Relaxed structures from a DFT study of ZrCl4 adsorbed on bare CoSi2(111), ending in a Si-Co-Si trilayer

They can include metastable forms and reference structures, such as a clean host or a free molecule. Learned potentials proposed many of the starting structures, and made any amorphous part.

A slab (Cl4Co27Si54Zr), relaxed in r2SCAN+rVV10 with the first 27 atoms held:
86
Lattice="11.2586 0 0 -5.6293 9.7502 0 0 0 29" pbc="T T F"
Si 0 0 5
Si 3.753 0 5
Si 7.506 0 5
Si -1.876 3.25 5
Si 1.876 3.25 5
Si 5.629 3.25 5
Si -3.753 6.5 5
Si 0 6.5 5
Si 3.753 6.5 5
Co 0 2.167 5.766
Co 3.753 2.167 5.766
Co 7.506 2.167 5.766
Co -1.876 5.417 5.766
Co 1.876 5.417 5.766
Co 5.629 5.417 5.766
Co -3.753 8.667 5.766
Co 0 8.667 5.766
Co 3.753 8.667 5.766
Si 1.876 1.083 6.532
Si 5.629 1.083 6.532
Si 9.382 1.083 6.532
Si 0 4.333 6.532
Si 3.753 4.333 6.532
Si 7.506 4.333 6.532
Si -1.876 7.583 6.532
Si 1.876 7.583 6.532
Si 5.629 7.583 6.532
Si -0.021 2.141 8.046
Si 7.508 2.16 8.042
Si -1.876 5.421 8.037
Si 1.881 5.448 8.05
Si 5.639 5.437 8.04
Si -3.757 8.662 8.031
Si -0.002 8.661 8.037
Si 3.76 8.657 8.027
Si 3.767 2.147 8.05
Co 1.868 1.073 8.839
Co 0.001 4.324 8.815
Co 3.761 4.337 8.815
Co 7.512 4.337 8.833
Co -1.878 7.581 8.832
Co 5.636 7.594 8.847
Co 5.655 1.061 8.887
Co 9.362 1.052 8.865
Co 1.879 7.617 8.88
Si 1.876 3.246 9.524
Si 5.641 3.253 9.549
Si 9.384 3.245 9.564
Si -3.755 6.504 9.63
Si 0 6.502 9.581
Si 3.763 6.506 9.601
Si -1.878 9.739 9.592
Si 7.508 0 9.718
Si -5.625 9.749 9.651
Si 1.875 1.059 11.135
Si 9.364 1.055 11.115
Si 0.013 4.347 11.109
Si 3.786 4.356 11.099
Si 7.538 4.359 11.123
Si -1.92 7.555 11.108
Si 5.658 7.61 11.126
Si 5.666 1.056 11.189
Si 1.889 7.63 11.176
Co -1.837 3.22 11.844
Co 1.917 3.266 11.789
Co 5.636 3.256 11.82
Co 0.005 6.505 11.86
Co 3.76 6.49 11.883
Co 7.495 6.497 11.949
Co -1.871 9.733 11.876
Co -0.022 0.054 11.996
Co 7.572 0.068 12.212
Si 0.092 2.248 12.537
Si 3.766 2.168 12.462
Si -1.862 5.424 12.534
Si 1.884 5.421 12.484
Si 5.622 5.421 12.548
Si -0.076 8.611 12.527
Si 7.494 2.326 12.573
Si 3.86 8.539 12.599
Si -3.754 8.672 12.589
Zr 9.454 0.97 14.177
Cl 1.013 9.222 14.324
Cl 0.169 2.448 14.825
Cl 7.633 2.637 14.864
Cl 4.021 9.513 16.191

A slab (Cl4Co27Si54Zr), relaxed in r2SCAN+rVV10 with the first 27 atoms held:
86
Lattice="11.2586 0 0 -5.6293 9.7502 0 0 0 29" pbc="T T F"
Si 0 0 5
Si 3.753 0 5
Si 7.506 0 5
Si -1.876 3.25 5
Si 1.876 3.25 5
Si 5.629 3.25 5
Si -3.753 6.5 5
Si 0 6.5 5
Si 3.753 6.5 5
Co 0 2.167 5.766
Co 3.753 2.167 5.766
Co 7.506 2.167 5.766
Co -1.876 5.417 5.766
Co 1.876 5.417 5.766
Co 5.629 5.417 5.766
Co -3.753 8.667 5.766
Co 0 8.667 5.766
Co 3.753 8.667 5.766
Si 1.876 1.083 6.532
Si 5.629 1.083 6.532
Si 9.382 1.083 6.532
Si 0 4.333 6.532
Si 3.753 4.333 6.532
Si 7.506 4.333 6.532
Si -1.876 7.583 6.532
Si 1.876 7.583 6.532
Si 5.629 7.583 6.532
Si 0.025 2.14 8.046
Si 3.753 2.161 8.042
Si -1.878 5.448 8.05
Si 1.88 5.42 8.037
Si 5.624 5.438 8.04
Si -3.758 8.657 8.026
Si 0.004 8.662 8.038
Si 3.761 8.663 8.032
Si 7.495 2.147 8.051
Co 9.398 1.073 8.838
Co 0.006 4.323 8.814
Co 3.753 4.338 8.833
Co 7.502 4.338 8.816
Co 1.883 7.581 8.833
Co 5.628 7.594 8.846
Co 1.904 1.052 8.866
Co 5.61 1.062 8.887
Co -1.875 7.618 8.88
Si -1.871 3.247 9.521
Si 1.881 3.246 9.566
Si 5.623 3.254 9.552
Si 0.005 6.501 9.576
Si 3.763 6.504 9.631
Si 7.501 6.507 9.601
Si 1.885 9.74 9.588
Si 3.758 0.001 9.718
Si -5.627 9.749 9.652
Si 1.904 1.054 11.117
Si 9.393 1.06 11.134
Si -0.003 4.347 11.109
Si 3.73 4.359 11.122
Si 7.481 4.357 11.098
Si 1.931 7.554 11.11
Si 5.608 7.61 11.126
Si 5.601 1.057 11.189
Si -1.883 7.631 11.177
Co 1.845 3.219 11.848
Co 5.63 3.256 11.823
Co 9.347 3.268 11.785
Co 0.002 6.506 11.854
Co 7.503 6.49 11.883
Co 1.879 9.733 11.87
Co 0.028 0.054 11.996
Co 3.77 6.497 11.95
Co 3.694 0.068 12.216
Si -0.089 2.249 12.535
Si 7.497 2.169 12.459
Si -1.88 5.423 12.482
Si 1.867 5.423 12.534
Si 0.082 8.611 12.522
Si 3.772 2.327 12.577
Si 5.64 5.419 12.551
Si -3.855 8.539 12.603
Si 3.76 8.672 12.587
Zr 1.804 0.976 14.174
Cl -0.991 9.219 14.323
Cl -0.174 2.45 14.82
Cl 3.634 2.633 14.868
Cl -4.016 9.521 16.19

A slab (Cl4Co27Si54Zr), relaxed in r2SCAN+rVV10 with the first 27 atoms held:
86
Lattice="11.2586 0 0 -5.6293 9.7502 0 0 0 29" pbc="T T F"
Si 0 0 5
Si 3.753 0 5
Si 7.506 0 5
Si -1.876 3.25 5
Si 1.876 3.25 5
Si 5.629 3.25 5
Si -3.753 6.5 5
Si 0 6.5 5
Si 3.753 6.5 5
Co 0 2.167 5.766
Co 3.753 2.167 5.766
Co 7.506 2.167 5.766
Co -1.876 5.417 5.766
Co 1.876 5.417 5.766
Co 5.629 5.417 5.766
Co -3.753 8.667 5.766
Co 0 8.667 5.766
Co 3.753 8.667 5.766
Si 1.876 1.083 6.532
Si 5.629 1.083 6.532
Si 9.382 1.083 6.532
Si 0 4.333 6.532
Si 3.753 4.333 6.532
Si 7.506 4.333 6.532
Si -1.876 7.583 6.532
Si 1.876 7.583 6.532
Si 5.629 7.583 6.532
Si 0.012 2.198 8.046
Si 3.754 2.172 8.031
Si 7.503 2.164 8.037
Si -1.87 5.417 8.042
Si 1.888 5.415 8.027
Si 5.616 5.398 8.04
Si 3.728 8.647 8.05
Si 0.003 8.671 8.037
Si -3.729 8.664 8.05
Co 1.881 1.096 8.839
Co 5.63 1.085 8.832
Co 9.39 1.088 8.815
Co 3.747 4.322 8.847
Co 7.505 4.326 8.833
Co 5.63 7.573 8.816
Co 0.017 4.367 8.866
Co -1.845 7.573 8.887
Co 1.848 7.564 8.88
Si 0.002 0.002 9.523
Si 7.508 6.488 9.549
Si 3.761 0.007 9.591
Si -1.872 3.251 9.566
Si 5.625 3.25 9.63
Si 3.752 6.488 9.601
Si 1.874 9.749 9.58
Si 1.879 3.247 9.651
Si 0 6.497 9.719
Si 1.896 1.097 11.134
Si 5.631 1.136 11.108
Si 9.375 1.066 11.108
Si 3.743 4.294 11.126
Si 7.499 4.292 11.123
Si 0.015 4.364 11.116
Si 5.625 7.542 11.099
Si 1.842 7.548 11.176
Si -1.836 7.564 11.189
Co -1.832 3.23 11.847
Co 7.503 6.491 11.821
Co 5.635 9.706 11.787
Co 3.769 0.004 11.875
Co 5.625 3.26 11.949
Co 3.764 6.499 11.883
Co 1.874 9.744 11.858
Co 1.818 3.241 11.997
Co -0.026 6.409 12.213
Si -0.025 2.044 12.536
Si 7.506 2.15 12.536
Si 5.621 5.421 12.549
Si -3.749 8.654 12.461
Si 3.752 8.658 12.483
Si 0.01 8.761 12.525
Si 3.746 2.165 12.589
Si -2.021 5.347 12.575
Si 2.04 5.388 12.601
Zr 0.135 4.323 14.175
Cl 0.024 7.516 14.322
Cl -0.158 1.874 14.821
Cl -2.219 5.074 14.865
Cl 1.275 4.754 16.191

A slab (Cl4Co27Si54Zr), relaxed in r2SCAN+rVV10 with the first 27 atoms held:
86
Lattice="11.2586 0 0 -5.6293 9.7502 0 0 0 29" pbc="T T F"
Si 0 0 5
Si 3.753 0 5
Si 7.506 0 5
Si -1.876 3.25 5
Si 1.876 3.25 5
Si 5.629 3.25 5
Si -3.753 6.5 5
Si 0 6.5 5
Si 3.753 6.5 5
Co 0 2.167 5.766
Co 3.753 2.167 5.766
Co 7.506 2.167 5.766
Co -1.876 5.417 5.766
Co 1.876 5.417 5.766
Co 5.629 5.417 5.766
Co -3.753 8.667 5.766
Co 0 8.667 5.766
Co 3.753 8.667 5.766
Si 1.876 1.083 6.532
Si 5.629 1.083 6.532
Si 9.382 1.083 6.532
Si 0 4.333 6.532
Si 3.753 4.333 6.532
Si 7.506 4.333 6.532
Si -1.876 7.583 6.532
Si 1.876 7.583 6.532
Si 5.629 7.583 6.532
Si 0.002 2.14 8.045
Si 3.759 2.163 8.043
Si 7.507 2.164 8.043
Si -1.896 5.428 8.044
Si 1.9 5.428 8.045
Si 5.633 5.428 8.037
Si -3.761 8.658 8.037
Si 0.003 8.666 8.043
Si 3.765 8.659 8.037
Co 5.634 1.08 8.816
Co 0.003 4.331 8.815
Co 1.883 1.067 8.851
Co 9.385 1.068 8.852
Co 3.77 4.335 8.851
Co 7.497 4.336 8.851
Co -1.883 7.589 8.851
Co 1.89 7.588 8.852
Co 5.633 7.581 8.857
Si 1.889 3.243 9.515
Si 9.377 3.242 9.52
Si 0.003 6.508 9.52
Si 5.634 3.243 9.624
Si 3.767 6.503 9.646
Si 7.499 6.503 9.646
Si -1.868 9.749 9.624
Si 1.879 9.748 9.624
Si 5.634 9.735 9.646
Si 1.897 1.04 11.15
Si 9.374 1.041 11.149
Si 5.637 1.078 11.053
Si 0.006 4.33 11.099
Si 3.8 4.336 11.15
Si 7.473 4.335 11.149
Si -1.895 7.61 11.149
Si 1.909 7.61 11.15
Si 5.637 7.579 11.154
Co -1.86 3.252 11.78
Co 1.871 3.252 11.774
Co 0.006 6.484 11.78
Co 3.821 0.033 11.959
Co 7.449 0.032 11.96
Co 5.634 3.174 11.958
Co -3.752 6.499 11.953
Co 3.763 6.499 11.955
Co -5.624 9.741 11.955
Si 0.005 2.165 12.453
Si 3.694 2.2 12.546
Si 7.571 2.198 12.546
Si -1.871 5.413 12.454
Si 1.879 5.412 12.454
Si 0.005 8.593 12.546
Si 5.633 5.395 12.611
Si -3.732 8.673 12.611
Si 3.74 8.674 12.612
Zr 5.634 1.08 14.369
Cl 3.442 2.346 14.779
Cl 7.824 2.346 14.781
Cl 0.003 8.3 14.781
Cl 5.63 1.083 16.762

A slab (Cl4Co27Si54Zr), relaxed in r2SCAN+rVV10 with the first 27 atoms held:
86
Lattice="11.2586 0 0 -5.6293 9.7502 0 0 0 29" pbc="T T F"
Si 0 0 5
Si 3.753 0 5
Si 7.506 0 5
Si -1.876 3.25 5
Si 1.876 3.25 5
Si 5.629 3.25 5
Si -3.753 6.5 5
Si 0 6.5 5
Si 3.753 6.5 5
Co 0 2.167 5.766
Co 3.753 2.167 5.766
Co 7.506 2.167 5.766
Co -1.876 5.417 5.766
Co 1.876 5.417 5.766
Co 5.629 5.417 5.766
Co -3.753 8.667 5.766
Co 0 8.667 5.766
Co 3.753 8.667 5.766
Si 1.876 1.083 6.532
Si 5.629 1.083 6.532
Si 9.382 1.083 6.532
Si 0 4.333 6.532
Si 3.753 4.333 6.532
Si 7.506 4.333 6.532
Si -1.876 7.583 6.532
Si 1.876 7.583 6.532
Si 5.629 7.583 6.532
Si 3.774 2.176 8.036
Si 7.499 2.161 8.035
Si -1.869 5.417 8.038
Si 1.885 5.41 8.027
Si 5.623 5.41 8.034
Si 0.001 8.675 8.027
Si 0.011 2.191 8.053
Si 3.717 8.643 8.052
Si -3.724 8.659 8.053
Co 1.896 1.089 8.831
Co 5.641 1.082 8.839
Co 9.376 1.071 8.823
Co 3.76 4.337 8.839
Co 7.508 4.332 8.829
Co 5.619 7.579 8.824
Co 0.007 4.363 8.893
Co -1.842 7.568 8.891
Co 1.839 7.558 8.855
Si -5.628 9.748 9.518
Si 3.771 0.005 9.622
Si 5.627 3.244 9.628
Si 9.379 3.247 9.562
Si 1.894 3.255 9.622
Si 3.749 6.5 9.63
Si 7.505 6.495 9.562
Si 1.878 9.739 9.63
Si 0.002 6.496 9.713
Si 1.937 1.112 11.119
Si 5.664 1.096 11.12
Si 9.38 1.082 11.124
Si 3.787 4.348 11.121
Si 7.459 4.299 11.109
Si 1.845 7.56 11.105
Si 5.633 7.572 11.125
Si 0.025 4.38 11.192
Si -1.818 7.573 11.192
Co 0.044 0.02 11.783
Co -1.877 3.255 11.836
Co -3.744 6.489 11.835
Co 3.772 0.007 11.916
Co 5.627 3.244 11.941
Co 1.896 3.256 11.917
Co 3.735 6.556 11.945
Co 1.92 9.701 11.944
Co 0.087 6.547 12.286
Si 0.016 2.175 12.478
Si -1.956 5.365 12.507
Si -3.735 8.67 12.48
Si 3.758 2.168 12.616
Si 7.513 2.155 12.565
Si 2.001 5.34 12.589
Si 5.625 5.424 12.566
Si 3.86 8.725 12.56
Si 0 8.808 12.589
Cl -0.95 5.947 14.335
Zr 1.944 7.613 14.354
Cl 4.078 8.848 14.88
Cl 2.363 5.738 15.741
Cl 0.517 8.916 15.727

A slab (Cl4Co27Si54Zr), relaxed in r2SCAN+rVV10 with the first 27 atoms held:
86
Lattice="11.2586 0 0 -5.6293 9.7502 0 0 0 29" pbc="T T F"
Si 0 0 5
Si 3.753 0 5
Si 7.506 0 5
Si -1.876 3.25 5
Si 1.876 3.25 5
Si 5.629 3.25 5
Si -3.753 6.5 5
Si 0 6.5 5
Si 3.753 6.5 5
Co 0 2.167 5.766
Co 3.753 2.167 5.766
Co 7.506 2.167 5.766
Co -1.876 5.417 5.766
Co 1.876 5.417 5.766
Co 5.629 5.417 5.766
Co -3.753 8.667 5.766
Co 0 8.667 5.766
Co 3.753 8.667 5.766
Si 1.876 1.083 6.532
Si 5.629 1.083 6.532
Si 9.382 1.083 6.532
Si 0 4.333 6.532
Si 3.753 4.333 6.532
Si 7.506 4.333 6.532
Si -1.876 7.583 6.532
Si 1.876 7.583 6.532
Si 5.629 7.583 6.532
Si 0.021 2.195 8.035
Si 3.754 2.198 8.04
Si 7.488 2.195 8.035
Si -1.875 5.399 8.025
Si 1.882 5.406 8.035
Si 5.627 5.406 8.035
Si -3.745 8.639 8.047
Si -0.003 8.639 8.047
Si 3.755 8.633 8.044
Co 1.897 1.083 8.823
Co 5.615 1.083 8.824
Co 9.386 1.087 8.792
Co 0.009 4.342 8.845
Co 7.502 4.343 8.845
Co -1.873 7.553 8.835
Co 3.756 4.35 8.87
Co 1.888 7.562 8.909
Co 5.626 7.562 8.909
Si 0.01 0.018 9.458
Si 7.502 0.018 9.458
Si -1.873 3.26 9.598
Si 1.883 3.255 9.641
Si 5.629 3.255 9.641
Si -1.874 9.732 9.59
Si -3.743 6.485 9.67
Si -0.001 6.485 9.668
Si 3.757 6.471 9.714
Si 1.909 1.079 11.118
Si 5.606 1.079 11.118
Si 9.386 1.123 11.064
Si -0.004 4.328 11.127
Si 7.518 4.328 11.127
Si -1.872 7.532 11.077
Si 3.758 4.319 11.171
Si 1.871 7.487 11.21
Si 5.646 7.488 11.21
Co 1.898 9.726 11.707
Co 5.614 9.727 11.706
Co 1.877 3.214 11.947
Co 5.635 3.214 11.946
Co 9.385 3.205 11.894
Co -1.873 9.687 11.888
Co -3.694 6.51 12.034
Co -0.051 6.51 12.032
Co 3.757 6.429 12.101
Si 3.756 8.73 12.408
Si -0.007 2.129 12.496
Si 7.516 2.128 12.496
Si -3.821 8.729 12.533
Si 0.073 8.728 12.532
Si 3.755 2.12 12.582
Si -1.873 5.258 12.639
Si 1.782 5.33 12.614
Si 5.729 5.332 12.615
Zr -1.874 7.479 14.15
Cl 3.755 7.577 14.231
Cl -3.916 8.866 14.83
Cl 0.171 8.861 14.83
Cl -1.876 6.28 16.175

A slab (Cl4Co27Si54Zr), relaxed in r2SCAN+rVV10 with the first 27 atoms held:
86
Lattice="11.2586 0 0 -5.6293 9.7502 0 0 0 29" pbc="T T F"
Si 0 0 5
Si 3.753 0 5
Si 7.506 0 5
Si -1.876 3.25 5
Si 1.876 3.25 5
Si 5.629 3.25 5
Si -3.753 6.5 5
Si 0 6.5 5
Si 3.753 6.5 5
Co 0 2.167 5.766
Co 3.753 2.167 5.766
Co 7.506 2.167 5.766
Co -1.876 5.417 5.766
Co 1.876 5.417 5.766
Co 5.629 5.417 5.766
Co -3.753 8.667 5.766
Co 0 8.667 5.766
Co 3.753 8.667 5.766
Si 1.876 1.083 6.532
Si 5.629 1.083 6.532
Si 9.382 1.083 6.532
Si 0 4.333 6.532
Si 3.753 4.333 6.532
Si 7.506 4.333 6.532
Si -1.876 7.583 6.532
Si 1.876 7.583 6.532
Si 5.629 7.583 6.532
Si -0.021 2.152 8.037
Si 3.77 2.152 8.044
Si 7.5 2.159 8.028
Si -1.881 5.405 8.033
Si 5.644 5.395 8.043
Si -3.743 8.677 8.037
Si -0.002 8.673 8.042
Si 3.744 8.686 8.048
Si 1.869 5.417 8.057
Co 1.878 1.092 8.831
Co -0.009 4.316 8.813
Co 7.515 4.311 8.85
Co -1.87 7.582 8.823
Co 5.638 7.584 8.804
Co 5.649 1.071 8.871
Co 9.357 1.09 8.882
Co 3.755 4.32 8.852
Co 1.87 7.603 8.883
Si 3.763 6.498 9.538
Si 0 0.001 9.597
Si 1.873 3.249 9.634
Si -0.005 6.49 9.619
Si 7.505 6.491 9.59
Si -1.875 9.748 9.607
Si 7.506 0.01 9.717
Si 5.637 3.237 9.65
Si 9.382 3.247 9.678
Si 1.885 1.087 11.12
Si -0.01 4.322 11.052
Si 7.521 4.321 11.134
Si -1.914 7.553 11.097
Si 5.643 7.579 11.084
Si 5.63 1.06 11.165
Si 9.361 1.102 11.179
Si 3.746 4.298 11.159
Si 1.827 7.604 11.192
Co 3.743 6.502 11.808
Co -0.026 6.44 11.925
Co 7.472 6.495 11.88
Co -1.885 9.725 11.896
Co 5.633 9.737 11.879
Co 5.626 3.225 11.957
Co 1.823 3.271 11.96
Co 7.512 0.027 12.098
Co -1.811 3.285 12.061
Si 5.618 5.419 12.542
Si 3.832 8.631 12.496
Si 0.025 2.083 12.569
Si 3.717 2.155 12.582
Si 7.536 2.275 12.609
Si 1.915 5.445 12.567
Si -1.955 5.478 12.569
Si -0.107 8.575 12.606
Si -3.768 8.651 12.566
Zr -0.057 4.314 14.35
Cl 1.065 9.283 14.291
Cl 2.065 5.538 14.92
Cl 0.205 2.368 15.677
Cl -1.547 5.545 15.715

A slab (Cl4Co27Si54Zr), relaxed in rev-vdW-DF2 with the first 27 atoms held:
86
Lattice="11.3464 0 0 -5.6732 9.8263 0 0 0 29.2262" pbc="T T F"
Si 0 0 5.039
Si 3.782 0 5.039
Si 7.564 0 5.039
Si -1.891 3.275 5.039
Si 1.891 3.275 5.039
Si 5.673 3.275 5.039
Si -3.782 6.551 5.039
Si 0 6.551 5.039
Si 3.782 6.551 5.039
Co 0 2.184 5.811
Co 3.782 2.184 5.811
Co 7.565 2.184 5.811
Co -1.891 5.459 5.811
Co 1.891 5.459 5.811
Co 5.673 5.459 5.811
Co -3.782 8.735 5.811
Co 0 8.735 5.811
Co 3.782 8.735 5.811
Si 1.891 1.091 6.583
Si 5.673 1.091 6.583
Si 9.455 1.091 6.583
Si 0 4.367 6.583
Si 3.782 4.367 6.583
Si 7.564 4.367 6.583
Si -1.891 7.642 6.583
Si 1.891 7.642 6.583
Si 5.673 7.642 6.583
Si -0.033 2.195 8.106
Si 3.82 2.196 8.106
Si 7.567 2.198 8.092
Si -1.891 5.444 8.1
Si 5.68 5.445 8.1
Si 1.895 5.459 8.108
Si -3.779 8.735 8.105
Si 0.017 8.733 8.103
Si 3.772 8.734 8.102
Co 1.895 1.121 8.892
Co 5.711 1.087 8.94
Co 9.425 1.087 8.939
Co -0.006 4.361 8.911
Co 3.798 4.362 8.911
Co 7.569 4.367 8.919
Co -1.884 7.636 8.91
Co 1.896 7.649 8.921
Co 5.675 7.636 8.911
Si -0.001 0.005 9.579
Si 3.79 0.004 9.578
Si 1.897 3.301 9.708
Si 5.687 3.278 9.739
Si 9.453 3.277 9.739
Si 0.006 6.546 9.691
Si 3.786 6.545 9.692
Si 7.569 6.539 9.708
Si 1.897 9.806 9.792
Si 1.9 1.153 11.205
Si -0.008 4.378 11.22
Si 3.808 4.38 11.221
Si 7.574 4.376 11.229
Si -1.895 7.617 11.224
Si 1.899 7.623 11.224
Si 5.694 7.617 11.225
Si 5.742 1.089 11.265
Si 9.406 1.088 11.264
Co 0.013 0.025 11.839
Co 3.786 0.026 11.837
Co 1.899 3.307 12.03
Co -3.774 6.545 12.039
Co -0.003 6.566 12
Co 3.798 6.568 12.002
Co 5.702 3.268 12.059
Co 9.441 3.266 12.058
Co 1.898 9.774 12.265
Si -3.776 8.753 12.547
Si 0.007 2.218 12.646
Si 3.786 2.219 12.646
Si -1.877 5.453 12.744
Si 1.896 5.483 12.704
Si 5.669 5.455 12.745
Si -0.066 8.732 12.684
Si 3.86 8.734 12.687
Si 7.57 2.19 12.788
Cl -0.659 9.247 14.894
Cl 4.452 9.259 14.899
Zr 1.897 9.431 14.872
Cl 1.899 7.249 15.81
Cl 7.564 1.599 16.13

A slab (Cl4Co27Si54Zr), relaxed in vdW-DF2 with the first 27 atoms held:
86
Lattice="11.6053 0 0 -5.8027 10.0505 0 0 0 29.8932" pbc="T T F"
Si 0 0 5.154
Si 3.869 0 5.154
Si 7.737 0 5.154
Si -1.934 3.35 5.154
Si 1.934 3.35 5.154
Si 5.802 3.35 5.154
Si -3.869 6.7 5.154
Si 0 6.7 5.154
Si 3.869 6.7 5.154
Co 0 2.234 5.944
Co 3.869 2.234 5.944
Co 7.737 2.234 5.944
Co -1.934 5.584 5.944
Co 1.934 5.584 5.944
Co 5.802 5.584 5.944
Co -3.869 8.934 5.944
Co 0 8.934 5.944
Co 3.869 8.934 5.944
Si 1.934 1.116 6.733
Si 5.802 1.116 6.733
Si 9.671 1.116 6.733
Si 0 4.466 6.733
Si 3.869 4.466 6.733
Si 7.737 4.466 6.733
Si -1.934 7.817 6.733
Si 1.934 7.817 6.733
Si 5.802 7.817 6.733
Si -0.034 2.209 8.284
Si 3.896 2.235 8.293
Si 7.752 2.244 8.271
Si -1.923 5.565 8.285
Si 1.954 5.597 8.293
Si 5.815 5.584 8.279
Si -3.874 8.943 8.284
Si 0.02 8.939 8.29
Si 3.892 8.933 8.271
Co 1.925 1.133 9.098
Co 9.642 1.093 9.14
Co 0.014 4.442 9.101
Co 3.884 4.468 9.123
Co 7.749 4.468 9.117
Co -1.929 7.813 9.113
Co 5.817 7.815 9.117
Co 5.842 1.112 9.163
Co 1.956 7.842 9.16
Si 3.862 0.003 9.816
Si 0.005 6.686 9.824
Si 0.001 0.003 9.938
Si -1.925 3.338 9.944
Si 1.95 3.352 9.942
Si -3.863 6.695 9.942
Si 5.82 3.361 9.953
Si 3.892 6.698 9.951
Si 1.941 10.045 10.063
Si 1.933 1.129 11.473
Si 9.653 1.093 11.521
Si 0.024 4.437 11.476
Si 3.906 4.473 11.496
Si 7.768 4.491 11.479
Si -1.921 7.807 11.51
Si 5.853 7.806 11.48
Si 5.889 1.135 11.556
Si 2.006 7.858 11.552
Co 3.904 0.023 12.129
Co 0.05 6.699 12.139
Co 0.008 0.003 12.287
Co -1.916 3.336 12.293
Co 1.957 3.348 12.305
Co 5.853 3.368 12.31
Co -3.827 6.708 12.315
Co 3.919 6.714 12.308
Co 1.95 10.045 12.629
Si 0.026 2.241 13.024
Si 3.892 2.259 12.975
Si -1.901 5.563 12.979
Si 1.973 5.577 12.977
Si -0.026 8.909 12.999
Si -3.863 8.957 12.972
Si 7.764 2.272 13.073
Si 5.83 5.594 13.066
Si 3.924 8.923 13.068
Cl -0.511 8.654 15.166
Zr 7.79 0.013 15.431
Cl 9.822 1.158 16.003
Cl 6.302 1.611 16.438
Cl 2.594 7.953 16.413

A slab (Cl4Co27Si54Zr), relaxed in rev-vdW-DF2 with the first 27 atoms held:
86
Lattice="11.3464 0 0 -5.6732 9.8263 0 0 0 29.2262" pbc="T T F"
Si 0 0 5.039
Si 3.782 0 5.039
Si 7.564 0 5.039
Si -1.891 3.275 5.039
Si 1.891 3.275 5.039
Si 5.673 3.275 5.039
Si -3.782 6.551 5.039
Si 0 6.551 5.039
Si 3.782 6.551 5.039
Co 0 2.184 5.811
Co 3.782 2.184 5.811
Co 7.565 2.184 5.811
Co -1.891 5.459 5.811
Co 1.891 5.459 5.811
Co 5.673 5.459 5.811
Co -3.782 8.735 5.811
Co 0 8.735 5.811
Co 3.782 8.735 5.811
Si 1.891 1.091 6.583
Si 5.673 1.091 6.583
Si 9.455 1.091 6.583
Si 0 4.367 6.583
Si 3.782 4.367 6.583
Si 7.564 4.367 6.583
Si -1.891 7.642 6.583
Si 1.891 7.642 6.583
Si 5.673 7.642 6.583
Si 0.022 2.213 8.1
Si 3.784 2.218 8.101
Si 7.546 2.213 8.1
Si -1.889 5.442 8.088
Si 1.898 5.447 8.096
Si 5.67 5.448 8.096
Si -3.775 8.709 8.113
Si -0.001 8.709 8.113
Si 3.785 8.7 8.111
Co 1.913 1.095 8.893
Co 5.658 1.095 8.894
Co 9.459 1.097 8.86
Co 0.01 4.378 8.918
Co 3.786 4.384 8.943
Co 7.561 4.378 8.918
Co -1.887 7.613 8.903
Co 1.902 7.617 8.976
Co 5.671 7.618 8.976
Si 0.011 0.014 9.547
Si 7.561 0.014 9.547
Si -1.887 3.287 9.678
Si 1.898 3.283 9.726
Si 5.674 3.283 9.726
Si -1.888 9.811 9.672
Si -3.772 6.537 9.752
Si -0.001 6.537 9.75
Si 3.786 6.523 9.795
Si 9.46 1.14 11.15
Si 1.922 1.095 11.206
Si 5.653 1.095 11.206
Si -0.001 4.37 11.22
Si 7.575 4.371 11.221
Si -1.886 7.597 11.163
Si 3.788 4.356 11.262
Si 1.89 7.554 11.294
Si 5.686 7.554 11.295
Co 1.914 9.81 11.817
Co 5.657 9.81 11.816
Co 1.891 3.247 12.05
Co 9.459 3.24 11.993
Co -1.887 9.77 11.987
Co 5.68 3.246 12.05
Co -3.721 6.575 12.135
Co -0.053 6.575 12.134
Co 3.786 6.482 12.192
Si 3.785 8.81 12.531
Si -0.008 2.151 12.633
Si 7.576 2.151 12.634
Si -3.85 8.806 12.648
Si 0.072 8.805 12.647
Si 3.784 2.139 12.716
Si 1.792 5.382 12.744
Si 5.777 5.383 12.744
Si -1.888 5.306 12.762
Zr -1.888 7.542 14.268
Cl 3.786 7.613 14.355
Cl -3.912 8.922 14.994
Cl 0.138 8.918 14.994
Cl -1.886 6.252 16.243
